Relaxed surfaces of V2Hf3Si3 (P63/mcm)

Miller indices refer to the conventional cell with roughly a = 7.6 Å, c = 5.2 Å. A slab's termination, or an adsorbate's site, needn't be the most stable one. Unless it was free, the lattice is the bulk crystal's, which may come from another functional.

A (10-10) slab (12 Hf, 12 Si and 8 V atoms), relaxed in r2SCAN with the first 12 atoms held:
32
Lattice="5.126 0 0 0 7.6081 0 0 0 26.5301" pbc="T T F"
Si 1.281 2.283 11.454
Si 3.844 5.326 11.454
V 0 0 11.893
V 2.563 0 11.893
Hf 3.844 2.853 12.441
Hf 1.281 4.755 12.441
Si 3.844 0.761 14.089
Hf 1.281 1.902 14.089
Hf 3.844 5.706 14.089
Si 1.281 6.847 14.089
Hf 3.844 2.853 15.736
Hf 1.281 4.755 15.736
Hf 3.845 1.852 7.559
Si 1.283 3.119 7.586
Si 3.843 4.489 7.586
Hf 1.281 5.756 7.559
Hf 1.282 0.945 9.109
Hf 3.844 6.663 9.109
V 0 3.804 9.758
V 2.563 3.804 9.759
Si 3.845 1.526 10.139
Si 1.281 6.082 10.139
V 0 0 16.305
V 2.563 0 16.305
Si 1.281 2.253 16.685
Si 3.845 5.355 16.685
Si 3.845 1.467 18.142
Si 1.281 6.141 18.142
V 0 3.804 18.298
V 2.563 3.804 18.298
Hf 1.282 1.087 19.019
Hf 3.844 6.521 19.019

A (10-10) slab (12 Hf, 12 Si and 8 V atoms), relaxed in r2SCAN:
32
Lattice="5.126 0 0 0 7.6081 0 0 0 26.8593" pbc="T T F"
Si 1.282 2.153 7.438
Si 3.844 5.455 7.438
V 0 0 8.078
V 2.563 0 8.079
Hf 3.845 2.764 8.262
Hf 1.281 4.844 8.262
Si 3.844 0.785 10.148
Hf 1.282 1.945 10.138
Hf 3.844 5.663 10.138
Si 1.282 6.824 10.148
Hf 3.844 2.864 11.786
Hf 1.282 4.744 11.786
V 0 0 12.327
V 2.563 0 12.327
Si 1.282 2.278 12.772
Si 3.844 5.33 12.772
Si 3.844 1.526 14.088
Si 1.282 6.082 14.088
V 0 3.804 14.532
V 2.563 3.804 14.532
Hf 1.282 0.94 15.073
Hf 3.844 6.668 15.073
Hf 3.844 1.859 16.721
Si 1.282 3.02 16.711
Si 3.844 4.589 16.711
Hf 1.282 5.749 16.721
Hf 1.281 1.04 18.597
Hf 3.845 6.568 18.597
V 0 3.804 18.781
V 2.563 3.804 18.781
Si 3.844 1.651 19.421
Si 1.282 5.957 19.421

A (0001) slab (24 Hf, 24 Si and 16 V atoms, net moment 0.2 μB), relaxed in r2SCAN:
64
Lattice="7.6081 0 0 0 13.1776 0 0 0 25.252" pbc="T T F"
V 0.022 8.807 7.73
V 3.826 10.96 7.73
Si 5.341 9.212 8.731
Si 1.537 10.554 8.731
Hf 1.891 0.026 8.827
Hf 6.678 1.642 8.794
Si 1.518 2.656 8.843
Si 5.322 3.933 8.843
Hf 2.874 4.947 8.794
Si 0.752 6.605 8.772
Hf 5.695 6.563 8.827
Si 4.556 13.161 8.772
Hf 2.854 8.238 8.855
Hf 6.658 11.528 8.855
V 3.794 2.177 10
V 7.598 4.412 10
V 0.013 8.803 10.11
V 3.817 10.963 10.11
Hf 5.707 0.008 11.341
Si 6.068 2.654 11.293
Si 2.264 3.934 11.293
Hf 1.903 6.581 11.341
Si 6.847 6.595 11.346
Si 3.043 13.171 11.346
Hf 0.918 1.608 11.351
Hf 4.722 4.981 11.351
Hf 4.777 8.257 11.357
Si 2.298 9.21 11.378
Si 6.102 10.557 11.378
Hf 0.973 11.509 11.357
V 3.799 2.198 12.575
V 7.603 4.391 12.575
V 0.005 8.787 12.677
V 3.809 10.98 12.677
Si 4.565 0.007 13.906
Hf 6.635 1.669 13.895
Si 1.506 2.621 13.874
Si 5.31 3.968 13.874
Hf 2.831 4.92 13.895
Si 0.761 6.582 13.906
Hf 5.705 6.596 13.911
Hf 2.886 8.197 13.901
Hf 6.69 11.57 13.901
Hf 1.901 13.17 13.911
Si 5.344 9.243 13.959
Si 1.54 10.523 13.959
V 3.791 2.214 15.142
V 7.595 4.375 15.142
V 0.01 8.766 15.252
V 3.814 11.001 15.252
Hf 0.95 1.649 16.397
Hf 4.754 4.939 16.397
Hf 1.913 6.615 16.425
Si 2.286 9.244 16.409
Si 6.09 10.522 16.409
Hf 5.717 13.152 16.425
Si 3.052 0.016 16.48
Si 6.071 2.624 16.521
Si 2.267 3.965 16.521
Si 6.856 6.572 16.48
Hf 4.734 8.231 16.458
Hf 0.93 11.536 16.458
V 3.782 2.218 17.522
V 7.586 4.371 17.522

A (11-22) slab (30 Hf, 30 Si and 20 V atoms, net moment 0.2 μB), relaxed in r2SCAN:
80
Lattice="9.1738 0 0 0 13.1776 0 0 0 24.7772" pbc="T T F"
Si 6.332 0 7.615
Hf 1.429 1.594 7.697
Hf 1.429 11.583 7.697
Si 5.432 3.95 7.935
Si 5.432 9.228 7.935
V 7.429 2.24 8.236
Hf 0.675 6.589 8.173
Hf 5.149 6.589 8.192
V 7.429 10.938 8.236
Si 0.278 3.916 8.291
V 2.888 4.334 8.257
V 2.888 8.844 8.257
Si 0.278 9.261 8.291
Si 8.72 0 8.617
Hf 4.404 1.627 8.667
Hf 4.404 11.55 8.667
Hf 7.387 4.978 9.621
Si 2.948 6.589 9.598
Hf 7.387 8.2 9.621
Si 2.331 2.613 10.063
Si 2.331 10.565 10.063
Hf 1.999 0 10.245
Hf 6.6 0 10.313
V 8.884 2.179 10.253
V 4.273 4.401 10.311
V 4.273 8.777 10.311
V 8.884 10.999 10.253
Si 6.281 2.672 10.494
Si 6.281 10.506 10.494
Hf 1.218 4.934 10.789
Hf 1.218 8.244 10.789
Si 5.664 6.589 10.89
Si 8.983 0 11.757
Hf 4.219 1.647 11.854
Hf 4.219 11.531 11.854
Si 8.318 3.952 12.124
Si 8.318 9.225 12.124
V 1.142 2.206 12.389
V 5.728 4.403 12.389
Hf 3.436 6.589 12.383
Hf 8.021 6.589 12.394
V 5.728 8.774 12.389
V 1.142 10.971 12.389
Si 3.139 3.952 12.653
Si 3.139 9.225 12.653
Hf 7.238 1.647 12.923
Hf 7.238 11.531 12.923
Si 2.474 0 13.02
Si 5.793 6.589 13.887
Hf 1.065 4.934 13.988
Hf 1.065 8.244 13.988
Si 5.176 2.672 14.283
Si 5.176 10.506 14.283
Hf 0.285 0 14.532
Hf 4.857 0 14.465
V 2.573 2.179 14.524
V 7.183 4.401 14.466
V 7.183 8.777 14.466
V 2.573 10.999 14.524
Si 9.125 2.613 14.715
Si 9.125 10.565 14.715
Hf 4.07 4.978 15.157
Si 8.509 6.589 15.179
Hf 4.07 8.2 15.157
Hf 7.053 1.627 16.111
Hf 7.053 11.55 16.111
Si 2.737 0 16.16
V 4.028 2.24 16.542
Si 2.005 3.916 16.487
V 8.569 4.334 16.52
V 8.569 8.844 16.52
Si 2.005 9.261 16.487
V 4.028 10.938 16.542
Hf 1.608 6.589 16.604
Hf 6.308 6.589 16.586
Si 6.025 3.95 16.842
Si 6.025 9.228 16.842
Hf 0.855 1.594 17.081
Hf 0.855 11.583 17.081
Si 5.125 0 17.162

A (10-11) slab (18 Hf, 18 Si and 12 V atoms, net moment 2.4 μB), relaxed in r2SCAN:
48
Lattice="7.6081 0 0 3.8041 8.348 0 0 0 27.137" pbc="T T F"
Hf 0.934 1.111 7.634
Si 6.078 0.319 8.16
V 3.749 6.528 8.329
Si 4.464 3.972 8.534
Hf 1.855 3.911 8.554
V 3.769 1.468 8.901
Si 6.073 7.655 8.913
Hf 6.659 2.678 9.445
Hf 8.592 6.803 9.542
Si 1.497 1.857 10.165
V 3.811 8.017 10.24
Si 3.063 5.473 10.55
Hf 5.746 5.502 10.461
Si 5.356 0.843 10.923
V 3.774 2.958 10.901
Hf 8.549 4.225 11.54
Hf 2.876 0.037 11.557
Si 6.079 3.422 12.114
V 7.603 1.255 12.237
Si 4.577 7.056 12.539
Hf 9.515 7.1 12.561
V 3.814 4.551 12.905
Si 2.271 2.389 12.969
Hf 4.753 1.625 13.568
Hf 6.659 5.765 13.569
V 7.599 2.838 14.232
Si 9.141 5.001 14.168
Hf 1.897 0.29 14.576
Si 6.835 0.334 14.598
V 3.809 6.135 14.9
Si 5.333 3.968 15.023
Hf 2.864 3.165 15.597
Hf 8.537 7.353 15.58
V 7.638 4.431 16.236
Si 6.056 6.547 16.214
Si 8.349 1.917 16.587
Hf 5.666 1.888 16.676
V 3.797 7.72 16.897
Si 9.915 5.533 16.972
Hf 2.82 0.587 17.595
Hf 4.754 4.712 17.692
V 7.643 5.922 18.236
Si 9.144 8.083 18.224
Si 6.948 3.418 18.603
Hf 1.949 3.479 18.583
V 7.663 0.862 18.808
Si 5.334 7.071 18.977
Hf 2.87 6.279 19.503

A (10-12) slab (30 Hf, 30 Si and 20 V atoms), relaxed in r2SCAN:
80
Lattice="7.6081 0 0 0 14.1395 0 0 0 26.4653" pbc="T T F"
Si 1.518 4.923 7.637
Si 2.286 11.993 7.636
Hf 6.671 4.002 7.959
Hf 4.741 11.072 7.958
V 7.5 6.845 8.188
V 3.912 13.914 8.188
Si 4.583 2.29 8.379
Si 6.829 9.361 8.379
Hf 1.905 2.427 8.498
Hf 1.899 9.497 8.498
V 3.795 4.784 8.903
V 0.009 11.854 8.904
Hf 6.67 0.799 9.023
Hf 4.742 7.868 9.022
Si 2.278 6.913 9.19
Si 1.526 13.983 9.192
Si 6.046 5.728 9.932
Si 5.366 12.797 9.931
Hf 0.929 4.818 10.307
Hf 2.875 11.887 10.306
V 3.792 0.735 10.457
V 0.012 7.805 10.457
Hf 5.7 3.241 10.823
Hf 5.712 10.31 10.822
Si 3.027 3.253 10.867
Si 0.777 10.323 10.868
V 3.772 5.763 11.232
V 0.031 12.833 11.232
Hf 0.953 1.684 11.387
Hf 2.851 8.753 11.387
Si 6.091 0.776 11.752
Si 5.321 7.846 11.75
Si 1.517 6.66 12.329
Si 2.286 13.73 12.328
Hf 6.649 5.726 12.676
Hf 4.763 12.795 12.675
V 3.818 1.672 12.841
V 7.594 8.741 12.841
Hf 1.887 4.181 13.233
Si 4.551 4.181 13.233
Hf 1.917 11.251 13.233
Si 6.861 11.251 13.232
V 3.819 6.691 13.624
V 7.594 13.761 13.624
Hf 6.649 2.637 13.79
Hf 4.764 9.706 13.789
Si 1.518 1.702 14.137
Si 2.287 8.772 14.136
Si 5.321 0.517 14.714
Si 6.091 7.587 14.715
Hf 0.954 6.679 15.079
Hf 2.851 13.749 15.078
V 3.773 2.599 15.233
V 0.032 9.669 15.233
Si 3.027 5.11 15.597
Hf 5.7 5.122 15.644
Si 0.777 12.179 15.598
Hf 5.713 12.191 15.643
V 0.012 0.558 16.008
V 3.792 7.628 16.008
Hf 0.929 3.546 16.159
Hf 2.875 10.615 16.159
Si 6.046 2.635 16.534
Si 5.366 9.704 16.534
Si 2.278 1.449 17.274
Si 1.526 8.519 17.275
Hf 4.742 0.494 17.442
Hf 6.67 7.564 17.443
V 3.795 3.578 17.561
V 0.009 10.649 17.562
Hf 1.905 5.936 17.967
Hf 1.899 13.005 17.967
Si 4.583 6.071 18.087
Si 6.829 13.142 18.086
V 7.5 1.518 18.277
V 3.912 8.588 18.277
Hf 6.671 4.361 18.507
Hf 4.741 11.43 18.506
Si 1.518 3.44 18.829
Si 2.286 10.509 18.828

A (21-30) slab (30 Hf, 30 Si and 20 V atoms), relaxed in r2SCAN:
80
Lattice="5.126 0 0 0 20.1292 0 0 0 26.4562" pbc="T T F"
Si 3.845 16.825 7.533
Si 3.828 0.585 7.627
Hf 3.84 8.988 7.689
Hf 3.846 14.164 7.827
V 2.626 2.86 8.053
V 5.063 2.854 8.054
Si 1.277 10.083 8.066
Hf 3.843 5.788 8.208
Hf 1.282 16.055 8.16
Si 3.849 11.521 8.523
Si 1.288 0.798 8.815
Hf 1.285 12.621 8.819
V 2.588 18.705 8.782
V 5.101 18.707 8.782
Si 1.28 4.94 8.896
Hf 1.28 7.588 8.858
Si 3.844 7.764 9.986
Si 3.846 3.799 10.051
Hf 3.847 1.126 10.232
Hf 3.844 16.204 10.17
V 2.578 10.059 10.34
V 5.11 10.059 10.341
Si 1.281 17.266 10.519
Hf 1.283 2.906 10.698
Hf 3.844 12.931 10.753
Si 3.846 18.715 11.042
V 0.005 5.775 11.139
V 2.559 5.775 11.139
Hf 1.28 14.73 11.282
Si 1.281 12.08 11.438
Hf 1.283 19.799 11.357
Si 1.281 8.056 11.458
Si 3.842 10.922 12.484
Si 3.843 14.956 12.514
Hf 3.845 3.238 12.636
Hf 3.844 8.268 12.625
V 2.569 17.253 12.836
V 5.121 17.252 12.837
Si 1.281 4.314 12.966
Hf 1.28 10.073 13.18
Hf 3.846 20.121 13.277
Si 3.845 5.75 13.49
V 0.005 12.941 13.619
V 2.557 12.941 13.62
Hf 1.282 1.796 13.832
Hf 1.281 6.827 13.82
Si 1.283 15.238 13.942
Si 1.284 19.272 13.972
Si 3.845 2.009 14.998
Si 3.845 18.114 15.018
Hf 3.843 10.395 15.1
Hf 3.846 15.464 15.174
V 2.567 4.29 15.318
V 5.121 4.29 15.317
Si 1.28 11.479 15.414
Hf 1.282 17.263 15.703
Hf 3.843 7.159 15.758
Si 3.845 12.928 15.937
V 0.016 0.006 16.115
V 2.548 0.006 16.116
Hf 1.279 8.938 16.224
Hf 1.282 13.99 16.286
Si 1.28 6.265 16.405
Si 1.282 2.301 16.471
Hf 3.846 2.477 17.598
Si 3.846 5.125 17.56
Si 3.838 9.266 17.642
Hf 3.841 17.572 17.637
V 0.025 11.487 17.674
V 2.538 11.489 17.674
Si 1.277 18.673 17.933
Hf 1.283 4.276 18.249
Hf 3.844 14.138 18.297
V 0.063 7.21 18.402
V 2.5 7.205 18.403
Si 3.849 20.111 18.391
Hf 1.28 16.03 18.63
Hf 1.286 1.077 18.767
Si 1.298 9.48 18.83
Si 1.281 13.369 18.923
